Relaxed point defects in PtS2 (R-3m)

Each is one defect in a periodic cell, named by the atoms that it adds and removes. Nearby atoms may have rearranged, and its site needn't be the most stable one. Unless it was free, the lattice is the bulk crystal's, which may come from another functional.

One interstitial Pt atom (Pt17S32, charge +2), relaxed in r2SCAN+rVV10:
49
Lattice="7.0576 -4.0747 -5.523 0 8.1494 -5.523 7.0576 4.0747 5.523" pbc="T T T"
S 7.037 -2.062 -6.793
S 5.294 1.014 -6.765
S 8.828 1.056 -6.804
S 3.53 4.071 -6.764
S 1.738 7.111 -6.794
S 5.325 7.11 -6.798
S 7.085 4.08 -6.722
S 10.589 4.207 -6.711
S 8.942 7.04 -6.702
S 12.23 7.042 -6.697
Pt 5.299 -1.023 -5.528
Pt 7.067 2.033 -5.525
Pt 1.766 5.101 -5.521
Pt 5.298 5.1 -5.524
Pt 8.82 5.079 -5.41
Pt 12.354 5.082 -5.406
Pt 10.584 8.147 -5.415
S 7.088 -0.011 -4.325
S 5.297 3.06 -4.289
S 7.038 6.136 -4.26
S 3.534 6.152 -4.32
S 8.827 3.019 -4.249
S 10.585 6.111 -4.133
S 3.535 2.041 -1.393
S 7.082 2.015 -1.267
S 5.293 5.133 -1.279
S 10.586 2 -1.204
S 8.822 5.091 -1.243
S 7.032 8.161 -1.197
Pt 3.536 0.001 -0.114
Pt 1.764 3.072 -0.122
Pt 5.302 3.074 -0.118
Pt 0.002 0.001 -0.002
Pt 7.059 -0.001 -0.003
Pt 8.821 3.054 -0.003
Pt 3.531 6.113 -0.003
Pt 7.055 6.113 -0.001
Pt 10.587 6.112 -0.002
S 1.892 1.11 1.166
S 5.178 1.11 1.171
S 3.531 3.945 1.183
S 7.035 4.069 1.2
S 10.591 4.078 1.237
S 8.825 7.137 1.237
S 8.795 1.04 1.266
S 12.38 1.039 1.265
S 5.293 7.095 1.274
S 7.083 10.213 1.265
Pt 3.529 2.036 2.758

One interstitial Pt atom (Pt17S32, charge +1, atomic moments summing to 0.8 μB), relaxed in r2SCAN+rVV10:
49
Lattice="7.0576 -4.0747 -5.523 0 8.1494 -5.523 7.0576 4.0747 5.523" pbc="T T T"
S 7.035 -2.06 -6.796
S 5.294 1.014 -6.767
S 8.829 1.053 -6.8
S 3.53 4.071 -6.765
S 1.741 7.115 -6.793
S 5.32 7.116 -6.794
S 7.083 4.083 -6.731
S 10.59 4.211 -6.719
S 8.933 7.047 -6.718
S 12.242 7.045 -6.713
Pt 5.299 -1.022 -5.526
Pt 3.531 2.037 -5.525
Pt 7.066 2.037 -5.527
Pt 1.765 5.1 -5.524
Pt 5.298 5.101 -5.526
Pt 8.816 5.083 -5.421
Pt 12.36 5.084 -5.417
Pt 10.587 8.148 -5.43
S 7.085 -0.008 -4.32
S 8.83 3.024 -4.254
S 5.297 3.062 -4.287
S 3.533 6.146 -4.318
S 7.037 6.135 -4.257
S 10.587 6.114 -4.153
S 3.533 2.037 -1.373
S 7.083 2.015 -1.27
S 5.29 5.127 -1.275
S 10.587 2.005 -1.208
S 8.823 5.089 -1.243
S 7.035 8.158 -1.204
Pt 3.533 0 -0.099
Pt 1.759 3.069 -0.111
Pt 5.304 3.068 -0.107
Pt 0.002 0.001 -0.003
Pt 7.059 0 -0.002
Pt 8.821 3.053 -0.001
Pt 3.531 6.113 -0.002
Pt 7.055 6.111 -0.001
S 1.879 1.106 1.183
S 5.186 1.104 1.189
S 3.53 3.94 1.191
S 7.037 4.067 1.206
S 10.59 4.079 1.238
S 8.826 7.137 1.239
S 8.8 1.035 1.264
S 12.379 1.036 1.264
S 5.291 7.099 1.271
S 7.085 10.211 1.268
Pt 3.53 2.037 2.759

S in place of one Pt atom (Pt15S33, charge +2), loosely relaxed in r2SCAN+rVV10:
48
Lattice="7.0576 -4.0747 -5.523 0 8.1494 -5.523 7.0576 4.0747 5.523" pbc="T T T"
S 7.061 -2.088 -6.774
S 3.513 4.085 -6.752
S 10.605 4.085 -6.753
S 1.725 7.172 -6.78
S 12.397 7.173 -6.783
S 5.299 0.992 -6.744
S 8.819 0.991 -6.745
S 7.059 4.071 -6.735
S 5.266 7.147 -6.745
S 8.853 7.147 -6.743
Pt 5.317 -1.054 -5.511
Pt 8.803 -1.055 -5.509
Pt 3.53 2.04 -5.525
Pt 7.06 2.032 -5.503
Pt 5.288 5.102 -5.513
Pt 8.832 5.101 -5.513
S 7.06 -0.01 -4.256
S 5.295 3.066 -4.281
S 8.826 3.066 -4.279
S 3.515 6.122 -4.271
S 7.061 6.117 -4.283
S 10.607 6.123 -4.273
S 3.513 2.034 -1.253
S 10.605 2.035 -1.254
S 7.06 8.166 -1.268
S 7.059 2.04 -1.243
S 5.294 5.091 -1.246
S 8.824 5.092 -1.248
S 0.002 0.002 -0.001
Pt 3.482 0.003 -0.002
Pt 7.059 0.002 -0.003
Pt 10.64 0.003 -0.004
Pt 5.288 3.056 -0.013
Pt 8.832 3.057 -0.015
Pt 3.531 6.115 -0.001
Pt 7.061 6.124 -0.023
Pt 5.316 9.212 -0.016
Pt 8.803 9.211 -0.014
S 5.267 1.008 1.215
S 8.854 1.008 1.212
S 3.515 4.071 1.228
S 7.061 4.085 1.21
S 10.607 4.071 1.227
S 5.301 7.165 1.218
S 8.821 7.165 1.219
S 7.06 10.245 1.25
S 1.729 0.985 1.257
S 12.39 0.987 1.256

Pt in place of one S atom (Pt17S31, charge -2), loosely relaxed in r2SCAN+rVV10:
48
Lattice="7.0576 -4.0747 -5.523 0 8.1494 -5.523 7.0576 4.0747 5.523" pbc="T T T"
Pt 7.059 4.054 -10.976
S 5.467 5.089 -9.544
S 8.659 5.088 -9.549
Pt 7.059 4.924 -7.681
S 3.501 4.074 -6.851
S 5.274 0.929 -6.818
S 8.839 0.928 -6.815
S 10.613 4.074 -6.845
S 1.773 7.143 -6.705
S 12.341 7.144 -6.702
S 7.057 -2.043 -6.641
Pt 7.057 2.07 -5.793
Pt 5.284 5.155 -5.699
Pt 8.831 5.151 -5.694
Pt 5.327 -1.01 -5.398
Pt 8.789 -1.011 -5.397
Pt 3.526 8.115 -5.429
Pt 10.588 8.114 -5.428
S 5.402 3.115 -4.547
S 8.714 3.112 -4.542
S 7.057 6.061 -4.458
S 3.49 6.069 -4.235
S 10.633 6.071 -4.228
S 7.058 -0.1 -4.078
S 5.307 -0.938 -1.317
S 8.801 -0.945 -1.317
S 7.057 8.12 -1.269
S 7.057 2.079 -1.208
S 5.297 5.051 -1.239
S 8.817 5.05 -1.24
S 3.48 2.006 -1.12
S 10.634 2.004 -1.119
Pt 3.509 6.113 -0.064
Pt 10.607 6.113 -0.067
Pt 7.057 0.027 -0.023
Pt 7.058 6.093 -0.012
Pt 5.287 9.143 -0.018
Pt 8.829 9.143 -0.02
Pt 5.279 3.056 0.055
Pt 8.837 3.056 0.055
S 5.273 7.117 1.209
S 8.845 7.117 1.207
S 5.308 1.004 1.286
S 8.809 1.003 1.285
S 3.518 4.131 1.273
S 7.059 4.09 1.272
S 10.599 4.133 1.271
S 7.06 10.129 1.261

Pt in place of one S atom (Pt17S31, charge -4), loosely relaxed in r2SCAN+rVV10:
48
Lattice="7.0576 -4.0747 -5.523 0 8.1494 -5.523 7.0576 4.0747 5.523" pbc="T T T"
Pt 7.059 4.013 -10.93
S 8.663 5.01 -9.479
S 5.516 5.08 -9.466
Pt 7.086 5.405 -7.768
S 8.636 7.081 -6.961
S 5.419 7.066 -6.908
S 5.294 0.944 -6.799
S 8.816 0.963 -6.815
S 3.514 4.044 -6.827
S 10.6 4.057 -6.844
S 1.758 7.116 -6.705
S 12.352 7.122 -6.693
S 7.064 -2.083 -6.585
Pt 7.058 2.039 -5.701
Pt 5.268 5.118 -5.629
Pt 8.853 5.151 -5.642
Pt 3.537 8.098 -5.476
Pt 10.567 8.076 -5.472
Pt 5.324 -1.028 -5.38
Pt 8.803 -1.028 -5.386
S 5.379 3.08 -4.473
S 8.733 3.096 -4.491
S 7.063 6.053 -4.409
S 3.464 6.109 -4.213
S 10.626 6.086 -4.229
S 7.068 -0.092 -4.072
S 7.065 8.113 -1.259
S 7.058 2.047 -1.224
S 5.3 5.044 -1.24
S 8.817 5.037 -1.235
S 3.477 1.988 -1.126
S 10.645 1.97 -1.11
Pt 3.507 6.097 -0.052
Pt 7.046 -0.006 -0.026
Pt 5.276 3.033 0.046
Pt 7.059 6.079 -0.001
Pt 10.607 6.084 -0.039
Pt 5.28 9.128 0.002
Pt 8.843 9.127 0.001
Pt 8.841 3.021 0.051
S 5.274 7.099 1.225
S 8.843 7.097 1.231
S 5.299 0.975 1.266
S 8.814 0.954 1.26
S 3.525 4.116 1.287
S 7.061 4.058 1.274
S 10.584 4.097 1.298
S 7.066 10.092 1.306

Pt in place of one S atom (Pt17S31, charge -1, atomic moments summing to 0.8 μB), loosely relaxed in r2SCAN+rVV10:
48
Lattice="7.0576 -4.0747 -5.523 0 8.1494 -5.523 7.0576 4.0747 5.523" pbc="T T T"
Pt 7.059 4.053 -10.991
S 5.453 5.085 -9.57
S 8.672 5.085 -9.572
Pt 7.056 4.833 -7.693
S 10.626 4.066 -6.85
S 7.057 -2.04 -6.658
S 1.774 7.138 -6.705
S 12.34 7.139 -6.702
Pt 7.058 2.061 -5.737
Pt 5.284 5.139 -5.717
Pt 8.828 5.134 -5.714
Pt 5.325 -1.003 -5.409
Pt 8.791 -1.004 -5.409
Pt 3.52 8.121 -5.415
Pt 10.595 8.12 -5.414
S 5.379 3.122 -4.524
S 8.738 3.119 -4.52
S 7.057 6.047 -4.473
S 7.059 0.038 -4.185
S 3.51 6.058 -4.242
S 10.61 6.057 -4.237
S 5.266 -0.928 -1.285
S 8.845 -0.933 -1.285
S 1.795 5.009 -1.299
S 12.319 5.009 -1.301
S 7.057 8.127 -1.256
S 10.545 8.142 -1.33
S 7.058 2.076 -1.202
S 5.301 5.05 -1.232
S 8.814 5.05 -1.233
S 3.477 2.006 -1.113
S 10.637 2.005 -1.113
Pt 3.519 6.112 -0.06
Pt 10.597 6.113 -0.062
Pt 7.058 0.02 -0.024
Pt 7.058 6.096 -0.005
Pt 5.287 9.142 -0.01
Pt 8.829 9.142 -0.011
Pt 5.281 3.053 0.058
Pt 8.835 3.053 0.059
S 5.272 7.115 1.215
S 8.846 7.115 1.214
S 5.314 1.003 1.292
S 8.803 1.002 1.292
S 3.521 4.13 1.275
S 7.059 4.088 1.271
S 10.596 4.131 1.275
S 7.059 10.139 1.267

Pt in place of one S atom (Pt17S31, charge -3, atomic moments summing to 0.8 μB), loosely relaxed in r2SCAN+rVV10:
48
Lattice="7.0576 -4.0747 -5.523 0 8.1494 -5.523 7.0576 4.0747 5.523" pbc="T T T"
Pt 7.06 4.028 -10.939
S 5.498 5.101 -9.495
S 8.659 5.076 -9.511
Pt 7.073 5.394 -7.778
S 5.417 7.076 -6.905
S 8.659 7.077 -6.934
S 5.29 0.944 -6.791
S 8.822 0.949 -6.792
S 3.516 4.046 -6.817
S 10.601 4.056 -6.819
S 1.758 7.118 -6.703
S 12.353 7.124 -6.693
S 7.061 -2.078 -6.615
Pt 7.056 2.046 -5.685
Pt 5.278 5.123 -5.628
Pt 8.84 5.139 -5.633
Pt 3.536 8.086 -5.473
Pt 10.571 8.075 -5.47
Pt 5.323 -1.034 -5.393
Pt 8.799 -1.033 -5.395
S 5.377 3.083 -4.458
S 8.739 3.093 -4.465
S 7.06 6.052 -4.404
S 3.484 6.083 -4.233
S 10.632 6.079 -4.231
S 7.063 -0.078 -4.099
S 7.06 8.102 -1.253
S 7.057 2.044 -1.219
S 5.295 5.041 -1.234
S 8.82 5.037 -1.231
S 3.478 1.98 -1.126
S 10.64 1.97 -1.117
Pt 7.052 -0.007 -0.022
Pt 5.279 3.029 0.047
Pt 8.837 3.024 0.049
Pt 3.51 6.094 -0.037
Pt 7.058 6.072 0.002
Pt 10.605 6.088 -0.033
Pt 5.287 9.127 -0.001
Pt 8.833 9.126 -0.003
S 5.278 7.098 1.229
S 8.84 7.097 1.23
S 5.298 0.97 1.263
S 8.815 0.961 1.259
S 3.529 4.1 1.284
S 7.059 4.057 1.274
S 10.588 4.093 1.287
S 7.062 10.105 1.294

Pt in place of one S atom (Pt17S31, charge -5, atomic moments summing to 0.7 μB), relaxed in r2SCAN+rVV10:
48
Lattice="7.0576 -4.0747 -5.523 0 8.1494 -5.523 7.0576 4.0747 5.523" pbc="T T T"
Pt 7.056 4.007 -10.948
S 5.494 5.043 -9.456
S 8.644 4.995 -9.451
Pt 7.067 5.46 -7.793
S 8.667 7.074 -6.962
S 10.589 4.066 -6.855
S 5.429 7.058 -6.934
S 5.293 0.955 -6.806
S 8.82 0.971 -6.82
S 3.531 4.058 -6.84
S 1.783 7.117 -6.714
S 12.328 7.12 -6.713
S 7.063 -2.089 -6.586
Pt 7.058 2.032 -5.694
Pt 5.279 5.12 -5.63
Pt 8.838 5.136 -5.647
Pt 3.552 8.094 -5.477
Pt 10.557 8.079 -5.475
Pt 5.322 -1.041 -5.381
Pt 8.802 -1.038 -5.384
S 5.381 3.081 -4.471
S 8.734 3.093 -4.486
S 7.064 6.063 -4.404
S 3.448 6.112 -4.205
S 10.655 6.094 -4.215
S 7.064 -0.104 -4.071
S 7.062 8.107 -1.28
S 7.058 2.045 -1.207
S 5.296 5.041 -1.24
S 8.821 5.038 -1.235
S 3.482 1.985 -1.12
S 10.637 1.974 -1.114
Pt 3.506 6.098 -0.051
Pt 7.053 0.001 -0.009
Pt 7.058 6.081 -0.005
Pt 10.609 6.092 -0.04
Pt 5.281 9.13 -0.013
Pt 8.84 9.129 -0.009
Pt 5.276 3.028 0.06
Pt 8.842 3.023 0.062
S 5.275 7.104 1.219
S 8.84 7.103 1.225
S 5.28 0.972 1.287
S 8.833 0.963 1.284
S 3.521 4.105 1.301
S 7.058 4.066 1.286
S 10.595 4.095 1.306
S 7.06 10.096 1.291

One S vacancy (Pt32S63, charge +2), relaxed in r2SCAN+rVV10:
95
Lattice="-7.0576 -4.0747 11.046 0 8.1494 11.046 -7.0576 4.0747 -11.046" pbc="T T T"
Pt -3.534 2.04 -5.515
Pt -7.057 2.068 -5.469
Pt -8.794 5.082 -5.467
Pt -5.321 5.083 -5.453
Pt -7.06 8.15 -5.508
S -8.813 3.062 -4.281
S -5.303 3.06 -4.273
S -7.06 6.104 -4.268
S -10.588 2.039 -1.255
S -3.534 2.035 -1.253
S -5.304 5.092 -1.254
S -7.064 8.155 -1.253
S -7.063 2.035 -1.243
S -8.827 5.095 -1.245
Pt -8.826 3.056 -0.011
Pt -5.296 3.056 -0.014
Pt -7.062 6.115 -0.014
S -12.344 1.026 1.223
S -8.824 1.017 1.234
S -5.29 1.021 1.236
S -1.762 1.031 1.223
S -10.59 4.076 1.231
S -7.059 4.076 1.232
S -3.526 4.078 1.218
S -8.82 7.133 1.236
S -5.292 7.132 1.22
S -7.05 10.187 1.227
S -10.644 0.008 4.301
S -7.062 0.023 4.293
S -3.474 0.007 4.288
S -12.376 3.014 4.307
S -1.743 3.018 4.302
S -8.826 3.058 4.284
S -5.296 3.061 4.278
S -10.576 6.1 4.294
S -7.058 6.107 4.276
S -3.544 6.103 4.294
S -8.795 9.212 4.288
S -5.319 9.21 4.297
Pt -7.058 -2.032 5.513
Pt -3.524 -2.034 5.517
Pt -8.837 1.022 5.535
Pt -5.278 1.022 5.523
Pt -10.592 4.064 5.537
Pt -7.058 4.075 5.526
Pt -3.525 4.063 5.532
Pt -8.814 7.141 5.52
Pt -5.302 7.139 5.526
Pt -1.768 7.132 5.516
S -3.505 2.021 6.741
S -7.06 8.18 6.733
S -8.821 -1.025 6.769
S -5.287 -1.023 6.761
S -10.605 2.027 6.751
S -7.052 2.024 6.755
S -12.355 5.102 6.771
S -8.827 5.104 6.754
S -5.286 5.1 6.752
S -1.763 5.101 6.77
S -10.587 8.156 6.759
S -3.526 8.151 6.766
S -7.056 -2.037 9.784
S -8.826 1.031 9.776
S -5.288 1.035 9.784
S -10.585 4.076 9.776
S -7.054 4.085 9.787
S -3.532 4.078 9.798
S -12.353 7.138 9.786
S -8.812 7.135 9.786
S -5.297 7.133 9.801
S -1.762 7.136 9.797
Pt -7.053 -4.069 11.032
Pt -8.822 -1.012 11.015
Pt -5.294 -1.011 11.022
Pt -10.589 2.041 11.018
Pt -7.059 2.046 11.02
Pt -3.531 2.045 11.04
Pt -12.35 5.096 11.022
Pt -8.821 5.092 11.024
Pt -5.292 5.095 11.043
Pt -1.763 5.098 11.039
Pt -10.584 8.149 11.027
Pt -7.056 8.145 11.046
Pt -3.526 8.151 11.039
S -7.06 0.005 12.263
S -8.824 3.054 12.262
S -5.298 3.055 12.277
S -10.585 6.109 12.269
S -7.06 6.104 12.279
S -3.524 6.114 12.286
S -7.059 2.031 15.329
S -8.83 5.101 15.325
S -5.291 5.1 15.32
Pt -5.291 3.058 16.56
S -7.057 4.077 17.792

One S vacancy (Pt32S63, charge -3, atomic moments summing to 0.9 μB), loosely relaxed in r2SCAN+rVV10:
95
Lattice="-7.0576 -4.0747 11.046 0 8.1494 11.046 -7.0576 4.0747 -11.046" pbc="T T T"
Pt -7.055 2.079 -5.551
Pt -5.329 5.08 -5.55
Pt -3.538 2.05 -5.528
Pt -8.781 5.078 -5.549
Pt -7.059 8.139 -5.525
S -8.77 3.086 -4.354
S -5.335 3.086 -4.348
S -7.054 6.066 -4.34
S -7.064 2.034 -1.263
S -8.828 5.088 -1.264
S -5.297 5.088 -1.263
S -7.059 8.151 -1.255
S -10.596 2.029 -1.241
S -3.526 2.032 -1.248
Pt -10.588 -0.002 0.012
Pt -3.53 -0.002 0.002
Pt -0.004 -0.001 0.006
Pt -12.352 3.049 0.013
Pt -8.825 3.054 -0.01
Pt -5.294 3.053 -0.012
Pt -1.767 3.054 0.004
Pt -7.059 6.111 -0.016
Pt -8.821 9.164 -0.001
Pt -5.294 9.166 -0.001
S -8.81 1.021 1.244
S -5.3 1.017 1.239
S -10.579 4.079 1.243
S -7.058 4.074 1.229
S -3.529 4.079 1.237
S -8.82 7.125 1.237
S -5.291 7.127 1.236
S -12.366 1.007 1.275
S -1.751 1.02 1.263
S -7.052 10.193 1.258
S -10.616 0.014 4.284
S -7.057 -0.01 4.262
S -3.501 0.017 4.284
S -12.36 3.033 4.286
S -1.762 3.035 4.288
S -8.824 3.061 4.276
S -5.297 3.061 4.276
S -10.602 6.124 4.258
S -7.06 6.121 4.275
S -3.514 6.123 4.262
S -8.803 9.187 4.283
S -5.31 9.183 4.286
Pt -7.055 -2.031 5.528
Pt -3.516 -2.023 5.516
Pt -8.828 1.029 5.517
Pt -5.284 1.03 5.519
Pt -10.583 4.072 5.519
Pt -7.06 4.083 5.519
Pt -3.533 4.073 5.525
Pt -12.347 7.136 5.529
Pt -8.817 7.139 5.519
Pt -5.297 7.136 5.524
Pt -1.765 7.136 5.53
S -8.826 -1.003 6.761
S -5.282 -1.001 6.76
S -7.053 2.045 6.763
S -12.345 5.087 6.76
S -8.818 5.105 6.765
S -5.293 5.102 6.761
S -1.766 5.09 6.764
S -10.57 8.159 6.761
S -3.537 8.158 6.764
S -10.424 2.132 6.865
S -3.688 2.131 6.872
S -7.06 7.967 6.876
S -7.062 -2.038 9.808
S -8.829 1.007 9.789
S -5.294 1.005 9.796
S -10.599 4.074 9.782
S -7.054 4.071 9.769
S -3.527 4.071 9.783
S -12.358 7.13 9.807
S -8.83 7.136 9.786
S -5.299 7.133 9.781
S -1.764 7.129 9.805
Pt -10.591 2.036 11.03
Pt -7.059 2.037 11.034
Pt -3.527 2.035 11.032
Pt -8.82 5.09 11.021
Pt -5.294 5.092 11.025
Pt -7.06 8.148 11.032
S -7.059 0.007 12.29
S -8.818 3.059 12.271
S -5.289 3.061 12.276
S -10.58 6.104 12.288
S -7.053 6.108 12.272
S -3.53 6.108 12.285
S -7.059 2.049 15.333
S -8.816 5.094 15.329
S -5.3 5.095 15.329
S -7.055 4.08 17.826

One Pt vacancy (Pt31S64, charge -4), relaxed in r2SCAN+rVV10:
95
Lattice="-7.0576 -4.0747 11.046 0 8.1494 11.046 -7.0576 4.0747 -11.046" pbc="T T T"
S -7.06 4.076 -6.811
Pt -3.529 2.037 -5.523
S -8.814 3.06 -4.304
S -5.298 3.059 -4.306
S -7.056 6.106 -4.308
S -10.603 2.03 -1.228
S -7.06 2.026 -1.244
S -3.517 2.029 -1.225
S -8.833 5.101 -1.243
S -5.287 5.101 -1.244
S -7.061 8.167 -1.222
Pt -7.059 0 -0.001
Pt -3.507 0 0.002
Pt -8.827 3.053 -0.002
Pt -5.291 3.054 -0.003
Pt -7.058 6.117 0
Pt -3.53 6.112 -0.001
Pt -8.811 9.187 0.006
Pt -5.306 9.187 0.002
S -7.057 4.074 1.241
S -8.824 1.031 1.254
S -5.291 1.033 1.255
S -12.242 1.084 1.308
S -1.874 1.086 1.315
S -10.576 4.068 1.254
S -3.542 4.07 1.253
S -8.81 7.121 1.259
S -5.302 7.119 1.259
S -7.056 10.032 1.337
S -10.578 -0.001 4.259
S -7.06 -0.009 4.291
S -3.537 -0.002 4.257
S -12.345 3.064 4.255
S -8.829 3.053 4.272
S -5.293 3.056 4.271
S -1.775 3.061 4.253
S -10.595 6.116 4.292
S -7.058 6.111 4.274
S -3.524 6.116 4.29
S -8.825 9.163 4.255
S -5.297 9.161 4.253
Pt -3.529 -2.037 5.522
Pt -12.35 1.019 5.489
Pt -8.822 1.017 5.524
Pt -5.293 1.017 5.523
Pt -1.765 1.018 5.491
Pt -10.586 4.075 5.524
Pt -7.057 4.075 5.523
Pt -3.529 4.074 5.521
Pt 0 4.075 5.523
Pt -8.822 7.132 5.523
Pt -5.293 7.133 5.521
Pt -7.058 10.189 5.491
Pt -7.057 -2.04 5.555
Pt -12.351 7.131 5.555
Pt -1.765 7.13 5.557
S -8.819 -1.012 6.792
S -5.29 -1.013 6.79
S -10.591 2.033 6.756
S -7.057 2.038 6.772
S -3.52 2.034 6.754
S -12.341 5.089 6.793
S -8.822 5.094 6.775
S -5.286 5.096 6.774
S -1.77 5.085 6.79
S -10.578 8.151 6.788
S -7.055 8.159 6.754
S -3.537 8.151 6.787
S -7.061 -1.879 9.704
S -12.241 7.063 9.726
S -1.88 7.063 9.73
S -8.815 1.032 9.786
S -5.306 1.031 9.785
S -10.575 4.079 9.791
S -7.06 4.076 9.804
S -3.541 4.081 9.791
S -8.825 7.117 9.789
S -5.294 7.119 9.791
Pt -8.811 -1.037 11.04
Pt -5.307 -1.036 11.037
Pt -7.059 2.033 11.045
Pt -3.53 2.038 11.046
Pt -8.826 5.096 11.047
Pt -5.29 5.097 11.047
Pt -10.61 8.149 11.041
S -7.056 -0.017 12.267
S -8.83 3.049 12.289
S -5.284 3.049 12.288
S -10.601 6.122 12.27
S -7.057 6.124 12.289
S -3.514 6.121 12.273
S -5.301 5.09 15.349
S -7.059 2.043 15.353
S -8.817 5.09 15.352
S -7.055 4.074 17.857

One Pt vacancy (Pt31S64, charge -3, atomic moments summing to 0.7 μB), relaxed in r2SCAN+rVV10:
95
Lattice="-7.0576 -4.0747 11.046 0 8.1494 11.046 -7.0576 4.0747 -11.046" pbc="T T T"
S -7.059 4.075 -6.796
Pt -3.529 2.037 -5.523
S -8.815 3.057 -4.298
S -5.297 3.056 -4.299
S -7.056 6.107 -4.298
S -10.618 2.039 -1.233
S -7.057 2.024 -1.246
S -3.496 2.03 -1.223
S -8.833 5.093 -1.245
S -5.283 5.091 -1.245
S -7.063 8.147 -1.24
Pt -10.663 0.004 -0.008
Pt -7.058 0 0
Pt -8.831 3.048 -0.007
Pt -5.283 3.047 -0.006
Pt -7.057 6.105 -0.004
Pt -3.529 6.112 0
Pt -8.81 9.168 -0.008
Pt -5.31 9.179 -0.019
S -8.84 1.017 1.24
S -5.273 1.017 1.243
S -7.055 4.061 1.235
S -5.305 7.122 1.249
S -12.262 1.104 1.314
S -1.856 1.097 1.328
S -10.568 4.075 1.257
S -3.545 4.079 1.256
S -8.807 7.116 1.252
S -7.058 10.006 1.335
S -10.579 -0.002 4.27
S -7.059 -0.004 4.292
S -3.534 -0.001 4.266
S -12.349 3.061 4.265
S -8.827 3.053 4.275
S -5.294 3.056 4.277
S -1.77 3.059 4.263
S -10.594 6.115 4.286
S -7.059 6.11 4.272
S -3.525 6.115 4.285
S -8.825 9.165 4.259
S -5.296 9.164 4.257
Pt -7.057 -2.038 5.547
Pt -3.529 -2.037 5.522
Pt -12.35 1.018 5.501
Pt -8.821 1.018 5.528
Pt -5.293 1.018 5.527
Pt -1.764 1.018 5.502
Pt -10.586 4.075 5.523
Pt -7.057 4.075 5.523
Pt -3.529 4.075 5.522
Pt 0 4.075 5.523
Pt -12.351 7.131 5.544
Pt -8.822 7.131 5.519
Pt -5.294 7.132 5.517
Pt -1.765 7.132 5.544
Pt -7.058 10.188 5.498
S -8.819 -1.015 6.788
S -5.29 -1.016 6.786
S -10.59 2.035 6.76
S -7.056 2.04 6.773
S -3.521 2.035 6.759
S -12.345 5.09 6.782
S -8.821 5.093 6.769
S -5.288 5.096 6.77
S -1.766 5.088 6.78
S -10.581 8.15 6.779
S -7.056 8.154 6.753
S -3.536 8.151 6.775
S -7.058 -1.855 9.707
S -1.856 7.043 9.728
S -12.256 7.05 9.713
S -8.81 1.027 9.796
S -5.308 1.033 9.793
S -10.57 4.07 9.789
S -7.061 4.088 9.81
S -3.548 4.073 9.788
S -8.841 7.132 9.802
S -5.275 7.132 9.806
Pt -7.058 2.044 11.049
Pt -3.529 2.037 11.046
Pt -8.805 -1.03 11.063
Pt -5.305 -1.019 11.052
Pt -8.832 5.102 11.051
Pt -5.285 5.101 11.052
Pt -3.452 8.146 11.052
S -7.053 0.002 12.284
S -8.833 3.058 12.29
S -5.282 3.056 12.29
S -10.62 6.12 12.267
S -7.058 6.126 12.291
S -3.497 6.111 12.277
S -7.059 2.043 15.344
S -8.818 5.093 15.344
S -5.3 5.092 15.343
S -7.056 4.074 17.842

One S vacancy (Pt32S63, charge -2, atomic moments summing to 1.6 μB), relaxed in r2SCAN+rVV10:
95
Lattice="-7.0576 -4.0747 11.046 0 8.1494 11.046 -7.0576 4.0747 -11.046" pbc="T T T"
Pt -7.06 4.071 -11.031
Pt -10.573 2.048 -5.526
Pt -3.539 2.046 -5.521
Pt -7.054 2.074 -5.544
Pt -8.781 5.075 -5.543
Pt -5.333 5.072 -5.542
Pt -7.058 8.136 -5.515
S -8.773 3.082 -4.347
S -5.336 3.081 -4.34
S -7.056 6.06 -4.335
S -7.06 2.031 -1.251
S -8.824 5.087 -1.251
S -5.294 5.088 -1.252
S -10.594 2.03 -1.233
S -3.528 2.03 -1.239
S -7.06 8.148 -1.237
Pt -10.589 -0.006 0.02
Pt -3.529 -0.005 0.013
Pt -12.354 3.048 0.019
Pt -8.822 3.049 -0.002
Pt -5.294 3.05 -0.004
Pt -1.765 3.049 0.013
Pt -10.585 6.106 -0.002
Pt -7.058 6.105 -0.004
Pt -3.531 6.107 -0.004
Pt -8.823 9.162 0.014
Pt -5.293 9.162 0.016
S -8.817 1.014 1.25
S -5.296 1.014 1.246
S -10.582 4.069 1.248
S -7.056 4.068 1.238
S -3.532 4.07 1.244
S -8.82 7.119 1.246
S -5.293 7.119 1.245
S -12.36 1.006 1.275
S -1.76 1.01 1.265
S -7.057 10.188 1.27
S -10.616 0.01 4.29
S -7.058 -0.015 4.269
S -3.501 0.011 4.284
S -12.357 3.032 4.299
S -1.764 3.037 4.299
S -8.825 3.059 4.293
S -5.293 3.058 4.293
S -10.602 6.12 4.275
S -7.059 6.115 4.286
S -3.518 6.119 4.28
S -8.806 9.183 4.287
S -5.307 9.178 4.293
Pt -7.057 -2.037 5.534
Pt -8.831 1.023 5.527
Pt -5.282 1.022 5.527
Pt -10.586 4.065 5.533
Pt -7.058 4.078 5.532
Pt -3.531 4.064 5.539
Pt -12.352 7.132 5.536
Pt -8.813 7.136 5.526
Pt -5.304 7.134 5.533
Pt -1.763 7.131 5.538
S -8.827 -1.009 6.765
S -5.283 -1.01 6.763
S -7.054 2.035 6.768
S -12.345 5.083 6.77
S -8.821 5.099 6.77
S -5.291 5.096 6.77
S -1.767 5.083 6.774
S -10.575 8.153 6.763
S -3.537 8.151 6.768
S -10.432 2.121 6.871
S -3.665 2.107 6.867
S -7.061 8.01 6.856
S -7.059 -2.04 9.817
S -8.824 1.006 9.805
S -5.293 1.004 9.806
S -10.595 4.073 9.8
S -7.059 4.068 9.793
S -3.525 4.071 9.8
S -12.353 7.126 9.822
S -8.831 7.133 9.806
S -5.292 7.13 9.805
S -1.766 7.125 9.818
Pt -7.057 2.032 11.043
Pt -8.821 5.086 11.041
Pt -5.294 5.086 11.042
Pt -7.058 8.146 11.046
S -7.059 -0.002 12.303
S -8.819 3.05 12.286
S -5.292 3.049 12.288
S -10.581 6.102 12.304
S -7.057 6.104 12.285
S -3.529 6.106 12.3
S -7.06 2.044 15.339
S -8.817 5.089 15.337
S -5.3 5.09 15.336
S -7.057 4.075 17.831
